Relaxed surfaces of WTa3N4 (P-6m2)

Miller indices refer to the conventional cell with roughly a = 5.8 Å, c = 2.9 Å. A slab's termination, or an adsorbate's site, needn't be the most stable one. Unless it was free, the lattice is the bulk crystal's, which may come from another functional.

A (10-10) slab (12 N, 9 Ta and 3 W atoms), relaxed in r2SCAN with the first 8 atoms held:
24
Lattice="2.8706 0 0 0 5.8425 0 0 0 28.4045" pbc="T T F"
Ta 0 0 12.51
W 0 2.921 12.51
N 1.435 1.471 13.347
N 1.435 4.372 13.347
Ta 0 1.46 15.04
Ta 0 4.382 15.04
N 1.435 0 15.895
N 1.435 2.921 15.883
Ta 0 2.921 7.462
W 0 0 7.557
N 1.435 1.476 8.328
N 1.435 4.366 8.328
Ta 0 1.464 9.977
Ta 0 4.378 9.977
N 1.435 0 10.847
N 1.435 2.921 10.858
W 0 0 17.571
Ta 0 2.921 17.572
N 1.435 1.445 18.391
N 1.435 4.398 18.391
Ta 0 1.46 20.137
Ta 0 4.383 20.137
N 1.435 0 20.748
N 1.435 2.921 20.75

A (11-20) slab (16 N, 12 Ta and 4 W atoms), relaxed in r2SCAN:
32
Lattice="2.8706 0 0 0 10.1196 0 0 0 26.6054" pbc="T T F"
N 1.435 6.053 7.64
Ta 0 7.567 7.594
Ta 0 5.043 8.895
N 1.435 3.503 9.035
N 1.435 8.385 9.013
W 0 9.978 9.016
Ta 0 2.539 10.264
N 1.435 0.847 10.377
N 1.435 5.878 10.437
Ta 0 7.565 10.441
Ta 0 0.003 11.835
N 1.435 3.373 11.812
W 0 5.053 11.844
N 1.435 8.427 11.897
N 1.435 0.844 13.297
Ta 0 2.527 13.26
N 1.435 5.903 13.308
Ta 0 7.587 13.346
N 1.435 3.367 14.709
Ta 0 5.063 14.771
N 1.435 8.433 14.794
W 0 10.113 14.762
N 1.435 0.819 16.169
Ta 0 2.505 16.164
N 1.435 5.907 16.228
Ta 0 7.598 16.341
N 1.435 3.325 17.592
W 0 4.918 17.589
N 1.435 8.563 17.57
Ta 0 10.103 17.71
N 1.435 0.994 18.965
Ta 0 2.507 19.012

A (21-30) slab (24 N, 18 Ta and 6 W atoms), relaxed in r2SCAN with the first 20 atoms held:
48
Lattice="2.8706 0 0 0 15.4579 0 0 0 27.6603" pbc="T T F"
N 1.435 6.617 11.584
N 1.435 14.354 11.593
Ta 0 3.312 12.231
W 0 11.041 12.231
N 1.435 9.397 12.547
N 1.435 1.652 12.561
Ta 0 6.073 13.187
Ta 0 13.802 13.187
N 1.435 4.417 13.506
N 1.435 12.138 13.497
W 0 1.104 14.143
Ta 0 8.833 14.143
N 1.435 7.173 14.473
N 1.435 14.917 14.46
Ta 0 3.864 15.1
Ta 0 11.594 15.099
N 1.435 2.201 15.409
N 1.435 9.937 15.418
W 0 6.625 16.056
Ta 0 14.354 16.055
Ta 0 12.723 7.573
N 1.435 11.255 7.915
W 0 15.424 8.497
N 1.435 13.833 8.781
Ta 0 10.478 9.344
Ta 0 2.783 9.364
N 1.435 1.124 9.711
N 1.435 8.994 9.779
Ta 0 13.26 10.347
W 0 5.427 10.419
N 1.435 3.811 10.672
N 1.435 11.597 10.682
Ta 0 8.27 11.172
Ta 0 0.567 11.269
N 1.435 4.98 16.357
N 1.435 12.69 16.357
Ta 0 1.62 17.04
Ta 0 9.344 16.989
N 1.435 0.066 17.13
N 1.435 7.678 17.295
W 0 11.988 17.916
Ta 0 4.364 17.998
N 1.435 2.809 18.109
N 1.435 10.413 18.235
Ta 0 7.101 18.941
N 1.435 5.552 19.063
Ta 0 9.837 19.773
N 1.435 8.333 19.99

A (40-41) slab (36 N, 27 Ta and 9 W atoms), relaxed in r2SCAN with the first 32 atoms held:
72
Lattice="5.8425 0 0 2.9213 12.5476 0 0 0 25.5215" pbc="T T F"
Ta 1.461 1.607 10.923
Ta 4.382 1.607 10.923
Ta 2.921 7.88 10.923
W 5.843 7.88 10.923
N 1.45 6.229 11.11
N 4.392 6.229 11.11
N 2.921 12.501 11.116
N 5.843 12.496 11.126
Ta 1.461 4.234 12.08
Ta 4.382 4.234 12.08
Ta 2.921 10.507 12.08
W 5.843 10.507 12.08
N 2.921 2.575 12.284
N 5.843 2.58 12.273
N 4.392 8.856 12.268
N 7.293 8.856 12.268
W 2.921 0.586 13.238
Ta 5.843 0.586 13.238
Ta 4.382 6.86 13.238
Ta 7.303 6.86 13.238
N 2.921 5.202 13.441
N 5.843 5.207 13.431
N 4.392 11.483 13.425
N 7.293 11.483 13.425
W 2.921 3.213 14.395
Ta 5.843 3.213 14.395
Ta 4.382 9.487 14.395
Ta 7.303 9.487 14.395
N 1.471 1.562 14.583
N 4.372 1.562 14.583
N 2.921 7.829 14.599
N 5.843 7.834 14.588
Ta 5.843 12.389 7.547
W 2.921 12.439 7.628
N 4.376 10.914 7.744
N 7.31 10.914 7.744
Ta 2.921 2.624 8.608
W 5.843 2.588 8.69
Ta 4.381 8.852 8.671
Ta 7.304 8.852 8.671
N 1.479 0.945 8.831
N 4.364 0.945 8.831
N 2.921 7.342 8.867
N 5.843 7.321 8.932
W 5.843 5.227 9.747
Ta 2.921 5.283 9.674
Ta 4.387 11.507 9.78
Ta 7.298 11.507 9.78
N 1.471 3.615 9.973
N 4.371 3.615 9.973
N 5.843 9.838 10.002
N 2.921 9.85 9.993
W 2.921 5.844 15.514
Ta 5.843 5.852 15.52
Ta 4.38 12.09 15.635
Ta 7.305 12.09 15.635
N 1.476 4.186 15.709
N 4.367 4.186 15.709
N 2.921 10.373 15.72
N 5.843 10.395 15.729
W 2.921 8.408 16.64
N 2.921 0.603 16.74
N 5.843 0.6 16.747
Ta 5.843 8.453 16.691
Ta 1.462 2.189 16.754
Ta 4.381 2.189 16.754
N 4.364 6.749 16.826
N 7.321 6.749 16.826
N 2.921 3.291 17.847
Ta 1.465 4.852 17.794
Ta 4.377 4.852 17.794
N 5.843 3.3 17.85
